Relaxed surfaces of AsCo7P3 (I4/mmm)

Miller indices refer to the conventional cell with roughly a = 3.7 Å, c = 42.0 Å. A slab's termination, or an adsorbate's site, needn't be the most stable one. Unless it was free, the lattice is the bulk crystal's, which may come from another functional.

A (001) slab (2 As, 14 Co and 6 P atoms), relaxed in r2SCAN:
22
Lattice="3.6143 0 0 0 3.6143 0 0 0 32.0656" pbc="T T F"
As 0 0 6.99
Co 1.807 0 8.377
Co 0 1.807 8.377
P 1.807 1.807 9.65
Co 1.807 0 10.935
Co 0 1.807 10.935
P 0 0 12.207
Co 1.807 0 13.484
Co 0 1.807 13.484
P 1.807 1.807 14.758
Co 1.807 0 16.033
Co 0 1.807 16.033
P 0 0 17.308
Co 1.807 0 18.582
Co 0 1.807 18.582
P 1.807 1.807 19.859
Co 1.807 0 21.131
Co 0 1.807 21.131
P 0 0 22.416
Co 1.807 0 23.689
Co 0 1.807 23.689
As 1.807 1.807 25.076

A (101) slab (6 As, 42 Co and 18 P atoms), relaxed in r2SCAN:
66
Lattice="3.6143 0 0 -1.8072 20.6619 0 0 0 24.36" pbc="T T F"
Co 0 2.944 7.05
P 1.807 4.129 7.124
Co 0 5.43 7.299
Co 0 7.893 7.513
P 1.807 9.171 7.574
Co 0 10.44 7.743
Co 0 12.959 7.98
P 1.807 14.233 8.051
Co 0 15.496 8.207
As 1.807 19.3 8.327
Co 0 17.952 8.404
As 0 1.243 8.579
Co 1.807 2.624 8.764
Co 1.807 5.193 9.045
P 0 6.464 9.175
Co 1.807 7.736 9.252
Co 1.807 10.266 9.485
P 0 11.534 9.62
Co 1.807 12.802 9.727
Co 1.807 15.34 9.96
P 0 16.61 10.102
Co 1.807 17.902 10.139
Co 0 2.433 10.547
P 1.807 3.703 10.687
Co 0 4.996 10.817
Co 0 7.562 11.056
P 1.807 8.829 11.167
Co 0 10.096 11.282
Co 0 12.64 11.517
P 1.807 13.915 11.637
Co 0 15.18 11.763
Co 0 17.737 11.975
As 1.807 19.085 12.093
As 0 0.945 12.267
Co 1.807 2.293 12.385
Co 1.807 4.85 12.597
P 0 6.115 12.723
Co 1.807 7.39 12.843
Co 1.807 9.934 13.078
P 0 11.201 13.193
Co 1.807 12.468 13.304
Co 1.807 15.034 13.543
P 0 16.327 13.673
Co 1.807 17.597 13.813
Co 0 2.128 14.221
P 1.807 3.419 14.258
Co 0 4.69 14.4
Co 0 7.227 14.633
P 1.807 8.495 14.74
Co 0 9.764 14.875
Co 0 12.294 15.108
P 1.807 13.566 15.185
Co 0 14.836 15.315
Co 0 17.405 15.596
As 1.807 18.786 15.781
As 0 0.73 16.033
Co 1.807 2.078 15.956
Co 1.807 4.534 16.153
P 0 5.797 16.309
Co 1.807 7.071 16.38
Co 1.807 9.589 16.617
P 0 10.858 16.786
Co 1.807 12.137 16.847
Co 1.807 14.6 17.061
P 0 15.901 17.236
Co 1.807 17.086 17.31

A (105) slab (8 As, 56 Co and 24 P atoms), relaxed in r2SCAN:
88
Lattice="3.6143 0 0 -1.8072 22.4788 0 0 0 31.7564" pbc="T T F"
Co 0 3.623 6.995
P 1.807 4.698 7.479
As 0 1.527 7.833
Co 0 5.825 8.114
Co 1.807 2.72 8.506
Co 0 8.024 9.166
P 1.807 9.198 9.648
Co 1.807 4.98 9.667
Co 0 1.854 10.108
P 0 6.108 10.235
Co 0 10.325 10.242
P 1.807 2.999 10.687
Co 1.807 7.274 10.738
Co 0 4.152 11.249
As 1.807 22.317 11.193
Co 0 12.569 11.311
Co 1.807 1.076 11.773
Co 1.807 9.553 11.82
P 1.807 13.741 11.806
Co 0 6.47 12.369
P 0 10.687 12.385
Co 0 14.856 12.383
Co 1.807 3.371 12.874
P 1.807 7.621 12.909
Co 1.807 11.839 12.911
Co 0 17.058 13.332
Co 0 0.237 13.429
P 0 4.517 13.428
Co 0 8.771 13.444
As 1.807 18.345 13.61
P 1.807 1.407 13.951
Co 1.807 5.684 13.972
Co 1.807 14.134 13.981
Co 0 2.58 14.493
Co 0 11.082 14.539
P 0 15.279 14.556
As 1.807 20.683 14.551
Co 1.807 16.495 14.981
Co 1.807 8 15.072
P 1.807 12.234 15.089
Co 0 21.949 15.066
Co 0 4.904 15.594
P 0 9.152 15.62
Co 0 13.383 15.633
Co 1.807 1.831 16.123
P 1.807 6.062 16.137
Co 1.807 10.311 16.162
P 0 2.98 16.667
Co 0 7.215 16.685
Co 0 15.745 16.69
Co 1.807 21.198 16.776
Co 1.807 4.133 17.217
As 1.807 17.011 17.205
P 0 22.415 17.201
Co 1.807 12.634 17.264
Co 0 1.081 17.775
Co 0 9.531 17.785
P 0 13.808 17.806
As 1.807 19.348 18.146
Co 1.807 6.443 18.313
P 1.807 10.698 18.329
Co 1.807 14.978 18.327
Co 0 20.635 18.425
Co 0 3.375 18.845
P 0 7.593 18.847
Co 0 11.844 18.882
Co 1.807 0.359 19.373
P 1.807 4.528 19.372
Co 1.807 8.745 19.388
Co 0 5.662 19.936
P 0 1.474 19.951
Co 0 14.138 19.983
Co 1.807 2.646 20.446
Co 1.807 11.062 20.507
As 1.807 15.377 20.563
Co 0 7.94 21.019
P 0 12.216 21.069
Co 1.807 4.89 21.514
P 1.807 9.106 21.522
Co 1.807 13.361 21.649
P 0 6.017 22.108
Co 0 10.235 22.089
Co 1.807 7.191 22.59
Co 0 12.494 23.251
Co 1.807 9.39 23.642
As 1.807 13.688 23.924
P 0 10.516 24.278
Co 1.807 11.591 24.761

A (103) slab (6 As, 42 Co and 18 P atoms), relaxed in r2SCAN:
66
Lattice="3.6143 0 0 -1.8072 21.2848 0 0 0 26.6568" pbc="T T F"
Co 0 3.348 6.964
P 1.807 4.497 7.251
Co 0 5.72 7.684
As 0 1.422 8.154
Co 0 8.071 8.361
Co 1.807 2.72 8.599
P 1.807 9.313 8.649
Co 0 10.528 9.053
Co 1.807 5.142 9.36
P 0 6.352 9.727
Co 0 12.94 9.752
Co 1.807 7.589 10.034
P 1.807 14.18 10.062
Co 0 2.106 10.337
Co 0 15.381 10.457
P 1.807 3.337 10.695
Co 1.807 10.024 10.733
Co 0 4.586 11.049
P 0 11.241 11.103
Co 0 17.728 11.072
As 1.807 19.053 11.181
Co 1.807 12.467 11.443
As 0 0.261 11.748
Co 0 7.064 11.773
Co 1.807 1.595 12.082
P 1.807 8.291 12.116
Co 1.807 14.914 12.147
Co 0 9.513 12.461
P 0 16.138 12.534
Co 1.807 4.099 12.768
Co 1.807 17.406 12.785
P 0 5.322 13.132
Co 0 11.97 13.169
Co 1.807 6.553 13.488
P 1.807 13.201 13.525
Co 0 1.117 13.871
Co 0 14.423 13.889
P 1.807 2.385 14.123
Co 1.807 9.01 14.196
Co 0 3.609 14.51
P 0 10.232 14.541
Co 0 16.928 14.575
Co 1.807 11.459 14.883
As 1.807 18.262 14.909
Co 0 6.056 15.214
As 1.807 20.755 15.475
Co 1.807 0.795 15.585
P 1.807 7.282 15.554
Co 1.807 13.937 15.608
Co 0 8.499 15.923
P 0 15.186 15.961
Co 1.807 3.142 16.2
Co 1.807 16.417 16.32
P 0 4.343 16.595
Co 0 10.934 16.623
Co 1.807 5.583 16.905
P 1.807 12.171 16.93
Co 0 13.381 17.297
Co 1.807 7.995 17.604
P 0 9.209 18.008
Co 0 15.803 18.058
Co 1.807 10.452 18.296
As 1.807 17.101 18.503
Co 1.807 12.802 18.973
P 0 14.026 19.406
Co 1.807 15.175 19.693

A (107) slab (8 As, 56 Co and 24 P atoms), relaxed in r2SCAN:
88
Lattice="3.6143 0 0 -1.8072 24.1594 0 0 0 26.0197" pbc="T T F"
Co 0 8.536 7.105
Co 1.807 5.511 7.384
Co 0 2.423 7.566
As 1.807 9.753 7.599
Co 0 23.504 7.736
Co 1.807 20.403 7.897
P 0 6.588 8.012
Co 0 17.299 8.061
P 1.807 3.498 8.183
Co 1.807 14.228 8.214
P 0 0.406 8.36
P 0 21.469 8.518
Co 1.807 7.709 8.61
P 1.807 18.368 8.683
P 0 15.248 8.84
Co 0 4.565 8.853
As 1.807 12.022 8.863
Co 1.807 1.477 9.036
Co 1.807 22.54 9.193
Co 0 19.439 9.352
Co 1.807 16.343 9.516
Co 0 13.182 9.629
Co 0 6.752 10.186
Co 1.807 3.632 10.389
Co 0 0.537 10.561
Co 0 21.596 10.719
As 1.807 7.926 10.866
Co 1.807 18.488 10.884
Co 0 15.361 11.034
P 0 4.724 11.07
Co 1.807 12.233 11.152
P 1.807 1.614 11.258
P 1.807 22.668 11.411
P 0 19.559 11.566
Co 1.807 5.809 11.718
P 1.807 16.439 11.718
P 0 13.303 11.848
Co 0 2.684 11.933
As 1.807 10.147 12.036
Co 0 23.742 12.097
Co 1.807 20.635 12.249
Co 0 17.518 12.401
Co 1.807 14.395 12.551
Co 0 11.299 12.748
Co 0 4.848 13.271
Co 1.807 1.751 13.468
Co 1.807 22.788 13.619
Co 0 19.671 13.77
Co 1.807 16.564 13.923
As 1.807 6 13.984
Co 0 13.462 14.086
P 0 2.843 14.171
Co 1.807 10.337 14.302
P 0 23.867 14.302
P 1.807 20.746 14.454
P 0 17.638 14.608
P 1.807 14.532 14.762
Co 1.807 3.914 14.868
P 0 11.423 14.95
Co 0 0.785 14.985
Co 0 21.817 15.136
As 1.807 8.221 15.154
Co 1.807 18.71 15.301
Co 0 15.609 15.459
Co 1.807 12.514 15.63
Co 0 9.395 15.834
Co 0 2.964 16.391
Co 0 23.962 16.504
Co 1.807 20.866 16.668
Co 0 17.765 16.826
Co 1.807 14.669 16.984
P 0 0.898 17.18
As 1.807 4.124 17.156
Co 0 11.582 17.167
P 0 21.938 17.336
Co 1.807 8.437 17.41
P 1.807 18.836 17.502
P 0 15.74 17.659
Co 1.807 1.918 17.806
P 1.807 12.648 17.837
P 0 9.559 18.007
Co 1.807 23.007 17.958
Co 0 19.902 18.123
Co 1.807 16.801 18.283
As 1.807 6.393 18.421
Co 0 13.724 18.454
Co 1.807 10.635 18.635
Co 0 7.61 18.915

A (118) slab (10 As, 70 Co and 30 P atoms), relaxed in r2SCAN:
110
Lattice="5.1114 0 0 2.5557 22.9816 0 0 0 25.5067" pbc="T T F"
As 5.111 13.969 7.467
P 5.112 2.389 7.677
P 2.556 8.171 7.669
P 5.111 19.597 7.78
Co 5.112 4.528 8.088
Co 1.306 6.48 8.217
Co 3.805 6.48 8.217
Co 2.556 10.336 8.174
Co 3.872 12.28 8.208
Co 6.351 12.28 8.208
Co 5.111 21.754 8.165
Co 1.244 0.717 8.266
Co 3.867 0.717 8.266
Co 3.764 17.981 8.27
Co 6.459 17.981 8.27
P 2.555 4.725 8.646
P 5.111 10.517 8.642
As 5.112 16.155 8.668
P 2.556 21.951 8.719
Co 1.31 2.984 9.343
Co 3.801 2.985 9.343
Co 1.232 8.734 9.317
Co 3.88 8.734 9.317
Co 3.795 20.216 9.421
Co 6.428 20.216 9.421
P 2.556 1.239 9.913
P 5.111 6.978 9.872
As 2.556 12.864 9.892
P 2.556 18.463 10.008
Co 1.27 5.233 10.395
Co 3.841 5.233 10.395
Co 1.29 11 10.367
Co 3.822 11 10.367
Co 3.857 16.774 10.489
Co 6.366 16.774 10.489
Co 3.842 22.478 10.462
Co 6.381 22.478 10.462
P 5.111 3.517 11.046
P 2.556 9.274 11.017
As 2.556 15.037 11.074
P 5.112 20.773 11.118
Co 1.282 1.806 11.609
Co 3.83 1.806 11.609
Co 1.276 7.537 11.558
Co 3.836 7.537 11.558
Co 3.833 19.074 11.689
Co 6.39 19.074 11.689
P 2.556 5.828 12.113
P 5.112 0.102 12.181
As 5.111 11.629 12.153
P 5.111 17.352 12.222
Co 1.284 4.117 12.715
Co 3.827 4.117 12.715
Co 1.273 9.839 12.687
Co 3.838 9.839 12.687
Co 3.838 15.661 12.82
Co 6.384 15.661 12.82
Co 3.827 21.383 12.792
Co 6.396 21.383 12.792
P 2.556 2.416 13.326
P 5.111 8.148 13.284
As 5.111 13.871 13.353
P 2.556 19.672 13.393
Co 1.278 6.427 13.817
Co 3.833 6.427 13.817
Co 1.274 0.712 13.898
Co 3.838 0.712 13.898
Co 3.836 17.963 13.949
Co 6.387 17.963 13.949
P 5.111 4.727 14.389
As 2.556 10.463 14.433
P 2.556 16.226 14.49
P 5.112 21.983 14.461
Co 1.269 3.022 15.044
Co 3.842 3.022 15.045
Co 1.254 8.726 15.017
Co 3.857 8.726 15.017
Co 3.822 14.5 15.14
Co 6.401 14.5 15.14
Co 3.841 20.267 15.111
Co 6.382 20.267 15.111
P 2.556 7.037 15.499
P 5.111 1.28 15.594
As 2.556 12.636 15.615
P 5.112 18.522 15.634
Co 1.316 5.284 16.085
Co 3.795 5.284 16.085
Co 3.88 16.766 16.19
Co 6.343 16.766 16.19
Co 3.802 22.516 16.163
Co 6.421 22.515 16.164
P 2.556 3.549 16.787
As 5.111 9.345 16.839
P 5.111 14.983 16.865
P 2.556 20.775 16.861
Co 1.311 1.801 17.241
Co 3.8 1.801 17.241
Co 1.348 7.52 17.237
Co 3.763 7.519 17.237
Co 5.111 3.746 17.342
Co 3.872 13.22 17.299
Co 6.351 13.221 17.299
Co 2.556 15.165 17.333
Co 3.805 19.02 17.29
Co 6.418 19.021 17.29
Co 5.11 20.973 17.419
P 5.111 5.903 17.727
P 2.555 0.129 17.83
P 2.556 17.329 17.838
As 5.111 11.531 18.04

A (116) slab (10 As, 70 Co and 30 P atoms), relaxed in r2SCAN:
110
Lattice="5.1114 0 0 0 21.9644 0 0 0 25.9947" pbc="T T F"
P 0.035 14.022 7.061
Co 3.667 18.234 7.227
P 2.592 8.315 7.846
Co 1.295 12.476 7.838
Co 3.876 12.482 7.834
P 2.603 16.547 7.891
Co 2.593 10.498 7.98
As 2.518 21.494 8.18
Co 2.342 3.079 8.293
P 0.022 10.792 8.487
Co 1.32 14.919 8.536
P 0.034 2.625 8.587
Co 3.848 6.705 8.616
Co 1.307 6.77 8.614
Co 3.878 14.92 8.556
Co 0.113 4.74 8.71
As 0.112 19.08 8.658
Co 2.42 19.292 8.651
P 2.519 5.044 9.226
Co 1.281 1.018 9.326
Co 3.774 1.065 9.271
Co 1.261 9.144 9.401
Co 3.897 9.129 9.409
P 2.588 13.273 9.367
Co 1.32 17.276 9.475
Co 3.89 17.345 9.478
As 5.061 21.275 10.036
Co 1.322 11.539 10.133
Co 3.839 11.533 10.131
Co 3.789 3.404 10.227
P 0.006 7.459 10.201
P 0.026 15.654 10.226
Co 1.251 3.365 10.34
Co 1.264 5.796 10.949
Co 3.815 5.8 10.944
P 2.54 1.762 11.03
P 2.572 9.894 11.002
Co 1.3 13.995 10.962
Co 3.868 13.986 10.976
As 2.582 18.181 11.159
Co 1.224 0.178 11.742
Co 3.827 0.18 11.742
P 0.027 12.338 11.741
Co 1.283 8.259 11.793
Co 3.84 8.256 11.797
P 5.073 4.216 11.866
Co 1.305 16.414 11.864
Co 3.86 16.422 11.857
As 2.528 20.436 12.442
Co 3.807 2.587 12.636
P 2.548 6.632 12.574
Co 1.287 10.695 12.573
Co 3.868 10.697 12.566
P 2.586 14.784 12.597
Co 1.247 2.578 12.667
Co 1.308 13.142 13.328
P 5.082 0.936 13.398
Co 1.269 5.025 13.422
Co 3.799 5.023 13.429
P 0.008 9.088 13.421
Co 3.86 13.132 13.358
As 0.028 17.248 13.553
P 2.594 11.504 14.129
Co 1.251 21.27 14.131
Co 3.807 21.261 14.138
Co 1.273 7.461 14.202
Co 3.827 7.463 14.198
P 2.529 3.382 14.254
Co 1.332 15.541 14.253
Co 3.84 15.539 14.252
As 5.085 19.503 14.836
Co 1.256 1.724 15.033
Co 3.799 1.733 15.019
P 5.095 5.826 14.992
Co 1.292 9.923 15.046
P 0.016 13.958 14.964
Co 3.852 9.92 15.051
Co 1.304 12.354 15.655
P 2.53 0.066 15.769
P 2.55 8.261 15.794
Co 3.878 12.315 15.767
Co 1.234 4.18 15.862
Co 3.828 4.187 15.864
As 2.606 16.409 15.959
Co 3.777 20.339 16.517
Co 1.236 20.408 16.52
P 5.079 2.446 16.628
Co 1.295 6.576 16.594
Co 3.77 6.59 16.586
Co 1.275 14.702 16.669
Co 3.893 14.654 16.724
P 0.036 10.675 16.769
Co 2.443 10.98 17.285
Co 0.136 18.392 17.343
As 2.443 18.604 17.336
Co 3.789 0.799 17.439
Co 1.249 8.95 17.381
Co 3.819 9.015 17.378
P 2.521 13.095 17.407
Co 1.236 0.8 17.458
P 2.534 4.928 17.508
Co 0.213 12.641 17.701
As 0.038 16.19 17.815
Co 5.074 5.222 18.015
P 5.075 7.404 18.149
P 5.064 21.137 18.104
Co 1.261 3.244 18.157
Co 3.791 3.237 18.161
Co 4 19.45 18.767
P 2.52 1.698 18.934

A (112) slab (10 As, 70 Co and 30 P atoms), relaxed in r2SCAN:
110
Lattice="5.1114 0 0 0 20.7408 0 0 0 26.7011" pbc="T T F"
As 5.108 1.01 7.472
Co 1.389 12.821 7.498
P 2.576 3.81 7.57
Co 4.136 13.434 7.579
Co 2.973 11.149 7.773
Co 0.832 15.127 7.766
Co 3.416 15.706 7.847
P 0.042 6.426 7.916
Co 1.558 17.398 8.015
Co 4.099 17.954 8.014
P 2.636 9.048 8.169
P 5.055 11.505 8.364
Co 1.282 2.417 8.573
Co 3.857 2.425 8.586
P 2.468 14.037 8.845
Co 1.312 4.99 8.864
Co 3.864 4.99 8.854
Co 1.344 7.577 9.155
Co 3.864 7.558 9.176
P 5.062 16.509 9.178
As 2.55 19.096 9.201
Co 1.298 10.126 9.495
Co 3.887 10.062 9.641
As 2.573 0.89 9.675
Co 1.223 12.571 9.914
Co 3.783 12.566 9.873
P 0.027 3.565 10.007
Co 3.78 15.098 10.249
P 2.589 6.11 10.296
Co 1.226 15.111 10.26
Co 1.271 17.677 10.477
Co 3.79 17.672 10.5
P 0.051 8.623 10.644
P 2.535 11.163 11.032
Co 1.307 2.14 11.11
Co 3.853 2.136 11.109
Co 1.31 4.684 11.415
Co 3.859 4.682 11.412
P 5.071 13.683 11.355
Co 1.312 7.21 11.732
Co 3.858 7.212 11.737
P 2.522 16.26 11.658
As 5.088 18.861 11.925
Co 1.274 9.74 12.087
Co 3.85 9.732 12.096
As 0.026 0.62 12.208
Co 1.251 12.271 12.438
Co 3.804 12.267 12.434
P 2.584 3.238 12.527
P 0.027 5.781 12.833
Co 1.253 14.808 12.759
Co 3.803 14.806 12.758
Co 1.244 17.36 13.052
Co 3.809 17.357 13.05
P 2.573 8.319 13.17
P 5.095 10.847 13.531
Co 1.312 1.806 13.649
Co 3.859 1.81 13.651
Co 1.303 4.358 13.942
Co 3.864 4.36 13.943
P 2.529 13.385 13.868
P 5.083 15.928 14.174
Co 1.305 6.895 14.263
Co 3.864 6.9 14.267
As 2.53 18.546 14.493
Co 1.282 9.426 14.614
Co 3.817 9.434 14.605
As 2.579 0.305 14.776
P 0.034 2.906 15.043
Co 1.244 11.957 14.969
Co 3.809 11.954 14.964
P 2.596 5.483 15.346
Co 1.246 14.482 15.286
Co 3.808 14.485 15.289
Co 1.249 17.026 15.592
Co 3.814 17.03 15.592
P 0.02 8.003 15.669
P 2.504 10.543 16.057
Co 1.284 1.489 16.224
Co 3.877 1.494 16.201
Co 1.33 4.055 16.441
P 5.078 13.056 16.405
Co 3.888 4.069 16.452
P 2.529 15.601 16.694
Co 1.333 6.595 16.787
Co 3.884 6.6 16.828
As 5.094 18.277 17.026
Co 3.78 9.104 17.06
Co 1.257 9.04 17.206
As 0.006 0.07 17.5
P 2.605 2.657 17.523
Co 1.211 11.59 17.546
Co 3.803 11.608 17.525
Co 1.244 14.177 17.837
Co 3.803 14.176 17.847
P 0.087 5.13 17.856
Co 1.274 16.75 18.128
Co 3.811 16.741 18.115
P 2.612 7.661 18.337
P 5.032 10.118 18.532
Co 3.568 1.212 18.687
Co 0.998 1.769 18.686
P 2.514 12.74 18.785
Co 4.251 3.46 18.854
Co 1.724 4.039 18.935
Co 4.694 8.017 18.928
Co 3.531 5.732 19.122
P 5.091 15.357 19.131
Co 1.167 6.345 19.203
As 2.559 18.157 19.229

A (114) slab (10 As, 70 Co and 30 P atoms), relaxed in r2SCAN:
110
Lattice="5.1114 0 0 2.5557 21.2079 0 0 0 26.4218" pbc="T T F"
P 2.383 16.677 7.404
P 5.302 6.137 7.477
Co 6.514 12.682 7.748
Co 0.95 2.164 7.787
Co 4.181 13.073 7.83
Co 2.97 10.948 7.877
As 4.986 19.343 7.875
Co 3.293 2.67 8.001
P 2.706 8.795 8.006
Co 6.205 15.141 8.229
Co 1.459 4.56 8.293
Co 3.697 15.271 8.301
Co 3.981 4.779 8.397
As 2.453 0.58 8.491
P 5.127 11.19 8.494
Co 3.724 17.742 8.745
Co 1.424 7.212 8.829
Co 3.957 7.224 8.82
Co 6.265 17.742 8.77
P 2.515 13.716 9.211
P 5.078 3.156 9.309
Co 1.351 9.703 9.445
Co 3.935 9.655 9.584
P 2.618 5.671 9.822
P 5.032 16.205 9.755
Co 3.773 1.581 10.127
Co 3.819 12.121 10.07
Co 6.383 12.119 10.109
Co 1.256 1.599 10.168
As 2.48 18.763 10.324
P 5.197 8.095 10.414
Co 3.808 14.619 10.719
Co 6.345 14.637 10.708
Co 1.298 4.103 10.779
Co 3.825 4.092 10.804
P 2.565 10.589 11.077
As 7.647 21.185 11.062
Co 3.769 17.129 11.28
Co 6.344 17.114 11.277
Co 1.324 6.572 11.364
Co 3.882 6.579 11.363
P 5.096 13.077 11.644
P 2.555 2.514 11.718
Co 3.864 9.036 11.979
Co 1.29 9.054 11.972
P 2.527 15.586 12.244
P 5.131 5.024 12.314
Co 1.284 0.976 12.638
Co 3.848 0.992 12.644
Co 3.825 11.538 12.576
Co 6.376 11.535 12.579
As 5.08 18.149 12.848
P 2.573 7.517 12.905
Co 1.292 3.484 13.249
Co 3.845 3.484 13.249
Co 3.822 14.029 13.172
Co 6.375 14.028 13.173
P 5.094 9.995 13.516
As 5.143 20.571 13.574
Co 1.292 5.977 13.843
Co 3.842 5.975 13.846
Co 3.82 16.52 13.778
Co 6.383 16.536 13.783
P 2.536 12.488 14.108
P 5.14 1.926 14.178
Co 1.266 8.459 14.449
Co 3.803 8.476 14.443
P 5.112 14.998 14.704
P 2.571 4.436 14.778
Co 1.323 0.398 15.145
Co 3.898 0.383 15.142
Co 3.785 10.933 15.058
Co 6.343 10.941 15.058
P 5.102 6.923 15.344
As 2.576 17.535 15.36
Co 3.842 13.42 15.617
Co 6.369 13.409 15.643
Co 1.322 2.875 15.714
Co 3.859 2.893 15.703
P 2.47 9.417 16.008
As 2.632 19.957 16.098
Co 1.285 5.393 16.313
Co 3.894 15.932 16.295
Co 6.411 15.913 16.254
Co 3.848 5.391 16.352
P 5.049 11.842 16.6
P 2.635 1.307 16.667
Co 3.732 7.857 16.838
Co 1.205 7.809 16.976
P 2.589 14.356 17.113
P 5.152 3.796 17.211
Co 3.71 10.288 17.602
Co 6.243 10.3 17.593
Co 3.958 20.978 17.652
Co 6.498 20.978 17.676
P 2.54 6.323 17.928
As 5.214 16.932 17.931
Co 3.686 12.733 18.025
Co 3.97 2.241 18.12
Co 6.208 12.952 18.129
Co 1.462 2.371 18.193
P 4.961 8.717 18.416
Co 4.374 14.842 18.42
Co 4.698 6.564 18.545
As 5.236 19.378 18.547
Co 3.486 4.44 18.592
Co 6.718 15.348 18.634
Co 1.154 4.83 18.673
P 2.365 11.375 18.945
P 0.173 0.835 19.018
